Relaxed structures from a DFT study of the reaction SiH2Cl2(g) → SiH2Cl* + Cl* (dissociative adsorption) at the two atoms of one dimer (bare Si and bare Si) on otherwise Cl-covered Si(001)-2×1

They can include metastable forms and reference structures, such as a clean host or a free molecule. Learned potentials proposed many of the starting structures, and made any amorphous part.

A slab (Cl16H34Si113), relaxed in r2SCAN+rVV10 with the first 64 atoms held:
163
Lattice="15.3748 0 0 0 15.3748 0 0 0 27.5" pbc="T T F"
H 1.922 0.789 6
H 5.766 0.789 6
H 9.609 0.789 6
H 13.453 0.789 6
H 1.922 3.055 6
H 5.766 3.055 6
H 9.609 3.055 6
H 13.453 3.055 6
H 1.922 4.633 6
H 5.766 4.633 6
H 9.609 4.633 6
H 13.453 4.633 6
H 1.922 6.899 6
H 5.766 6.899 6
H 9.609 6.899 6
H 13.453 6.899 6
H 1.922 8.476 6
H 5.766 8.476 6
H 9.609 8.476 6
H 13.453 8.476 6
H 1.922 10.742 6
H 5.766 10.742 6
H 9.609 10.742 6
H 13.453 10.742 6
H 1.922 12.32 6
H 5.766 12.32 6
H 9.609 12.32 6
H 13.453 12.32 6
H 1.922 14.586 6
H 5.766 14.586 6
H 9.609 14.586 6
H 13.453 14.586 6
Si 1.922 1.922 6.968
Si 5.766 1.922 6.968
Si 9.609 1.922 6.968
Si 13.453 1.922 6.968
Si 1.922 5.766 6.968
Si 5.766 5.766 6.968
Si 9.609 5.766 6.968
Si 13.453 5.766 6.968
Si 1.922 9.609 6.968
Si 5.766 9.609 6.968
Si 9.609 9.609 6.968
Si 13.453 9.609 6.968
Si 1.922 13.453 6.968
Si 5.766 13.453 6.968
Si 9.609 13.453 6.968
Si 13.453 13.453 6.968
Si 0 1.922 8.327
Si 3.844 1.922 8.327
Si 7.687 1.922 8.327
Si 11.531 1.922 8.327
Si 0 5.766 8.327
Si 3.844 5.766 8.327
Si 7.687 5.766 8.327
Si 11.531 5.766 8.327
Si 0 9.609 8.327
Si 3.844 9.609 8.327
Si 7.687 9.609 8.327
Si 11.531 9.609 8.327
Si 0 13.453 8.327
Si 3.844 13.453 8.327
Si 7.687 13.453 8.327
Si 11.531 13.453 8.327
Si 3.877 0 9.686
Si 7.661 0 9.686
Si 11.561 0 9.686
Si 15.345 0 9.683
Si 3.874 3.844 9.685
Si 7.655 3.841 9.68
Si 11.563 3.842 9.682
Si 15.338 3.845 9.687
Si 3.874 7.687 9.683
Si 7.664 7.687 9.682
Si 11.566 7.687 9.683
Si 15.341 7.687 9.683
Si 3.874 11.531 9.685
Si 7.655 11.533 9.68
Si 11.563 11.533 9.682
Si 15.338 11.53 9.687
Si 1.923 0 10.963
Si 9.611 0 10.973
Si 1.919 3.844 10.962
Si 9.607 3.836 10.954
Si 1.92 7.687 10.961
Si 9.614 7.687 10.963
Si 1.919 11.531 10.963
Si 9.607 11.539 10.954
Si 5.771 0 11.122
Si 13.454 0 11.118
Si 5.768 3.843 11.118
Si 13.446 3.853 11.129
Si 5.77 7.687 11.112
Si 13.456 7.687 11.123
Si 5.768 11.532 11.118
Si 13.446 11.522 11.129
Si 1.923 1.922 12.285
Si 9.614 1.925 12.292
Si 1.918 5.766 12.285
Si 9.643 5.755 12.272
Si 1.918 9.609 12.285
Si 9.643 9.62 12.272
Si 9.614 13.449 12.292
Si 1.923 13.453 12.285
Si 5.771 1.924 12.52
Si 13.454 1.923 12.514
Si 5.769 5.77 12.511
Si 13.427 5.775 12.533
Si 5.769 9.604 12.511
Si 13.427 9.6 12.533
Si 5.771 13.451 12.52
Si 13.454 13.452 12.514
Si 7.799 5.75 13.741
Si 7.799 9.625 13.741
Si 0.094 1.922 13.766
Si 3.753 1.921 13.765
Si 7.785 1.926 13.778
Si 11.446 1.929 13.774
Si 0.084 5.767 13.763
Si 3.752 5.765 13.762
Si 11.415 5.856 13.8
Si 11.416 9.519 13.8
Si 0.085 9.607 13.763
Si 3.752 9.61 13.762
Si 7.785 13.449 13.777
Si 11.446 13.446 13.774
Si 0.093 13.452 13.766
Si 3.753 13.453 13.766
Si 8.667 7.687 14.745
Si 0.714 0 14.979
Si 3.132 0 14.979
Si 8.409 0 14.985
Si 10.828 0 14.981
Si 0.713 3.847 14.976
Si 3.132 3.844 14.975
Si 8.437 3.851 14.973
Si 10.854 3.881 14.958
Si 0.709 7.687 14.977
Si 3.13 7.687 14.971
Si 0.713 11.527 14.976
Si 3.132 11.53 14.975
Si 8.437 11.524 14.973
Si 10.854 11.494 14.958
Si 10.99 7.688 15.267
Cl 0.012 -0.001 16.915
Cl 3.838 0.001 16.915
Cl 7.708 0 16.924
Cl 11.527 0 16.921
Cl 0.019 3.842 16.917
Cl 3.845 3.849 16.91
Cl 7.741 3.912 16.924
Cl 11.531 3.89 16.914
Cl 3.863 7.688 16.905
Cl 7.583 7.687 16.898
Cl 15.367 7.687 16.911
Cl 0.019 11.531 16.917
Cl 3.844 11.527 16.911
Cl 7.74 11.463 16.923
Cl 11.53 11.483 16.915
H 9.943 6.404 18.035
H 9.948 8.933 18.065
Si 9.235 7.668 18.266
Cl 8.308 7.647 20.072

A slab (Cl16H34Si113), relaxed in r2SCAN+rVV10 with the first 64 atoms held:
163
Lattice="15.3748 0 0 0 15.3748 0 0 0 27.5" pbc="T T F"
H 1.922 0.789 6
H 5.766 0.789 6
H 9.609 0.789 6
H 13.453 0.789 6
H 1.922 3.055 6
H 5.766 3.055 6
H 9.609 3.055 6
H 13.453 3.055 6
H 1.922 4.633 6
H 5.766 4.633 6
H 9.609 4.633 6
H 13.453 4.633 6
H 1.922 6.899 6
H 5.766 6.899 6
H 9.609 6.899 6
H 13.453 6.899 6
H 1.922 8.476 6
H 5.766 8.476 6
H 9.609 8.476 6
H 13.453 8.476 6
H 1.922 10.742 6
H 5.766 10.742 6
H 9.609 10.742 6
H 13.453 10.742 6
H 1.922 12.32 6
H 5.766 12.32 6
H 9.609 12.32 6
H 13.453 12.32 6
H 1.922 14.586 6
H 5.766 14.586 6
H 9.609 14.586 6
H 13.453 14.586 6
Si 1.922 1.922 6.968
Si 5.766 1.922 6.968
Si 9.609 1.922 6.968
Si 13.453 1.922 6.968
Si 1.922 5.766 6.968
Si 5.766 5.766 6.968
Si 9.609 5.766 6.968
Si 13.453 5.766 6.968
Si 1.922 9.609 6.968
Si 5.766 9.609 6.968
Si 9.609 9.609 6.968
Si 13.453 9.609 6.968
Si 1.922 13.453 6.968
Si 5.766 13.453 6.968
Si 9.609 13.453 6.968
Si 13.453 13.453 6.968
Si 0 1.922 8.327
Si 3.844 1.922 8.327
Si 7.687 1.922 8.327
Si 11.531 1.922 8.327
Si 0 5.766 8.327
Si 3.844 5.766 8.327
Si 7.687 5.766 8.327
Si 11.531 5.766 8.327
Si 0 9.609 8.327
Si 3.844 9.609 8.327
Si 7.687 9.609 8.327
Si 11.531 9.609 8.327
Si 0 13.453 8.327
Si 3.844 13.453 8.327
Si 7.687 13.453 8.327
Si 11.531 13.453 8.327
Si 3.874 0 9.683
Si 7.657 0 9.685
Si 11.558 0 9.685
Si 15.342 0 9.686
Si 3.881 3.846 9.688
Si 7.655 3.842 9.681
Si 11.564 3.842 9.68
Si 15.344 3.844 9.685
Si 3.877 7.687 9.684
Si 7.653 7.688 9.684
Si 11.554 7.687 9.683
Si 15.345 7.687 9.684
Si 3.881 11.529 9.688
Si 7.656 11.533 9.682
Si 11.564 11.533 9.68
Si 15.344 11.531 9.686
Si 1.921 0 10.963
Si 1.924 3.845 10.963
Si 9.61 3.835 10.95
Si 1.923 7.688 10.962
Si 9.604 7.687 10.965
Si 1.924 11.531 10.963
Si 9.612 11.538 10.953
Si 9.608 15.373 10.97
Si 5.764 0 11.118
Si 13.448 0 11.121
Si 13.45 3.845 11.12
Si 5.773 3.854 11.129
Si 5.764 7.688 11.124
Si 13.448 7.688 11.113
Si 5.773 11.522 11.129
Si 13.451 11.531 11.12
Si 1.921 1.923 12.285
Si 9.604 1.924 12.286
Si 1.925 5.767 12.286
Si 9.572 5.751 12.271
Si 1.926 9.609 12.285
Si 9.577 9.62 12.274
Si 9.604 13.449 12.29
Si 1.921 13.453 12.286
Si 5.765 1.923 12.512
Si 13.449 1.924 12.519
Si 5.794 5.775 12.534
Si 13.448 5.772 12.514
Si 5.794 9.601 12.534
Si 13.448 9.603 12.516
Si 5.765 13.452 12.514
Si 13.447 13.451 12.52
Si 11.415 5.755 13.74
Si 11.418 9.625 13.749
Si 0.091 1.922 13.766
Si 3.751 1.923 13.766
Si 7.774 1.928 13.768
Si 11.433 1.924 13.772
Si 0.091 5.767 13.766
Si 3.761 5.767 13.761
Si 7.804 5.862 13.807
Si 7.805 9.521 13.803
Si 0.092 9.609 13.764
Si 3.761 9.609 13.762
Si 7.774 13.445 13.772
Si 11.433 13.448 13.775
Si 0.091 13.453 13.765
Si 3.751 13.452 13.766
Si 10.528 7.689 14.738
Si 0.712 0 14.978
Si 3.131 0 14.978
Si 8.39 0 14.978
Si 10.809 0 14.982
Si 0.712 3.845 14.975
Si 3.132 3.848 14.976
Si 8.362 3.878 14.955
Si 10.781 3.85 14.964
Si 0.723 7.688 14.973
Si 3.141 7.688 14.974
Si 0.712 11.531 14.976
Si 3.132 11.528 14.977
Si 8.364 11.497 14.963
Si 10.782 11.527 14.978
Si 8.216 7.694 15.285
Cl 0.006 0 16.915
Cl 3.832 0.001 16.916
Cl 7.692 0 16.918
Cl 11.511 0.005 16.921
Cl 0.004 3.847 16.913
Cl 3.824 3.845 16.917
Cl 7.674 3.856 16.91
Cl 11.507 3.893 16.914
Cl 0.016 7.69 16.918
Cl 3.86 7.688 16.907
Cl 11.723 7.672 16.893
Cl 0.002 11.528 16.912
Cl 3.824 11.532 16.918
Cl 7.682 11.495 16.913
Cl 11.488 11.479 16.921
H 9.397 6.104 17.655
Si 10.316 7.013 18.346
Cl 9.377 8.646 19.067
H 11.185 6.411 19.367

A slab (Cl16H34Si113), relaxed in r2SCAN+rVV10 with the first 64 atoms held:
163
Lattice="15.3748 0 0 0 15.3748 0 0 0 27.5" pbc="T T F"
H 1.922 0.789 6
H 5.766 0.789 6
H 9.609 0.789 6
H 13.453 0.789 6
H 1.922 3.055 6
H 5.766 3.055 6
H 9.609 3.055 6
H 13.453 3.055 6
H 1.922 4.633 6
H 5.766 4.633 6
H 9.609 4.633 6
H 13.453 4.633 6
H 1.922 6.899 6
H 5.766 6.899 6
H 9.609 6.899 6
H 13.453 6.899 6
H 1.922 8.476 6
H 5.766 8.476 6
H 9.609 8.476 6
H 13.453 8.476 6
H 1.922 10.742 6
H 5.766 10.742 6
H 9.609 10.742 6
H 13.453 10.742 6
H 1.922 12.32 6
H 5.766 12.32 6
H 9.609 12.32 6
H 13.453 12.32 6
H 1.922 14.586 6
H 5.766 14.586 6
H 9.609 14.586 6
H 13.453 14.586 6
Si 1.922 1.922 6.968
Si 5.766 1.922 6.968
Si 9.609 1.922 6.968
Si 13.453 1.922 6.968
Si 1.922 5.766 6.968
Si 5.766 5.766 6.968
Si 9.609 5.766 6.968
Si 13.453 5.766 6.968
Si 1.922 9.609 6.968
Si 5.766 9.609 6.968
Si 9.609 9.609 6.968
Si 13.453 9.609 6.968
Si 1.922 13.453 6.968
Si 5.766 13.453 6.968
Si 9.609 13.453 6.968
Si 13.453 13.453 6.968
Si 0 1.922 8.327
Si 3.844 1.922 8.327
Si 7.687 1.922 8.327
Si 11.531 1.922 8.327
Si 0 5.766 8.327
Si 3.844 5.766 8.327
Si 7.687 5.766 8.327
Si 11.531 5.766 8.327
Si 0 9.609 8.327
Si 3.844 9.609 8.327
Si 7.687 9.609 8.327
Si 11.531 9.609 8.327
Si 0 13.453 8.327
Si 3.844 13.453 8.327
Si 7.687 13.453 8.327
Si 11.531 13.453 8.327
Si 3.874 0 9.683
Si 7.657 0 9.685
Si 11.558 0 9.685
Si 15.342 0 9.686
Si 3.881 3.845 9.688
Si 7.656 3.842 9.682
Si 11.564 3.841 9.68
Si 15.344 3.844 9.686
Si 3.877 7.687 9.684
Si 7.653 7.687 9.684
Si 11.554 7.687 9.684
Si 15.344 7.687 9.684
Si 3.881 11.529 9.688
Si 7.655 11.533 9.681
Si 11.564 11.533 9.68
Si 15.345 11.531 9.685
Si 1.921 0 10.963
Si 9.608 0.002 10.97
Si 1.924 3.844 10.963
Si 9.612 3.837 10.953
Si 1.923 7.687 10.962
Si 9.604 7.688 10.966
Si 1.924 11.53 10.963
Si 9.611 11.54 10.95
Si 5.764 0 11.118
Si 13.448 0 11.122
Si 13.451 3.844 11.121
Si 5.773 3.853 11.129
Si 5.764 7.687 11.124
Si 13.448 7.687 11.113
Si 5.773 11.521 11.129
Si 13.451 11.53 11.12
Si 1.921 1.922 12.286
Si 9.604 1.926 12.289
Si 1.926 5.766 12.286
Si 9.576 5.755 12.275
Si 1.925 9.608 12.286
Si 9.571 9.624 12.271
Si 1.921 13.452 12.285
Si 9.604 13.451 12.286
Si 5.766 1.923 12.514
Si 13.447 1.923 12.52
Si 5.795 5.774 12.534
Si 13.447 5.772 12.516
Si 5.795 9.599 12.535
Si 13.448 9.602 12.514
Si 5.764 13.452 12.512
Si 13.449 13.451 12.519
Si 11.415 9.621 13.741
Si 0.091 1.921 13.766
Si 3.751 1.922 13.767
Si 7.774 1.93 13.771
Si 11.432 1.926 13.775
Si 11.418 5.75 13.75
Si 0.092 5.766 13.765
Si 3.761 5.766 13.762
Si 7.805 5.854 13.805
Si 7.805 9.512 13.807
Si 0.091 9.607 13.766
Si 3.761 9.607 13.761
Si 7.774 13.446 13.768
Si 0.091 13.453 13.766
Si 3.751 13.452 13.767
Si 11.432 13.451 13.773
Si 10.527 7.687 14.736
Si 0.712 0 14.979
Si 3.131 0 14.979
Si 8.39 0 14.978
Si 10.809 0 14.982
Si 0.713 3.844 14.976
Si 3.132 3.847 14.977
Si 10.782 3.847 14.978
Si 8.364 3.877 14.963
Si 0.723 7.686 14.974
Si 3.142 7.687 14.974
Si 0.713 11.53 14.975
Si 3.132 11.526 14.976
Si 8.362 11.496 14.955
Si 10.78 11.525 14.965
Si 8.216 7.681 15.287
Cl 0.007 -0.001 16.915
Cl 3.831 0 16.917
Cl 0.002 3.846 16.912
Cl 3.823 3.844 16.918
Cl 7.677 3.874 16.912
Cl 11.491 3.894 16.92
Cl 0.017 7.684 16.919
Cl 3.863 7.688 16.907
Cl 11.726 7.705 16.896
Cl 0.004 11.527 16.913
Cl 3.824 11.531 16.917
Cl 7.673 11.516 16.91
Cl 11.503 11.484 16.916
Cl 7.691 15.372 16.917
Cl 11.511 15.371 16.921
H 9.389 9.255 17.672
Si 10.304 8.33 18.348
Cl 9.36 6.683 19.027
H 11.165 8.909 19.39
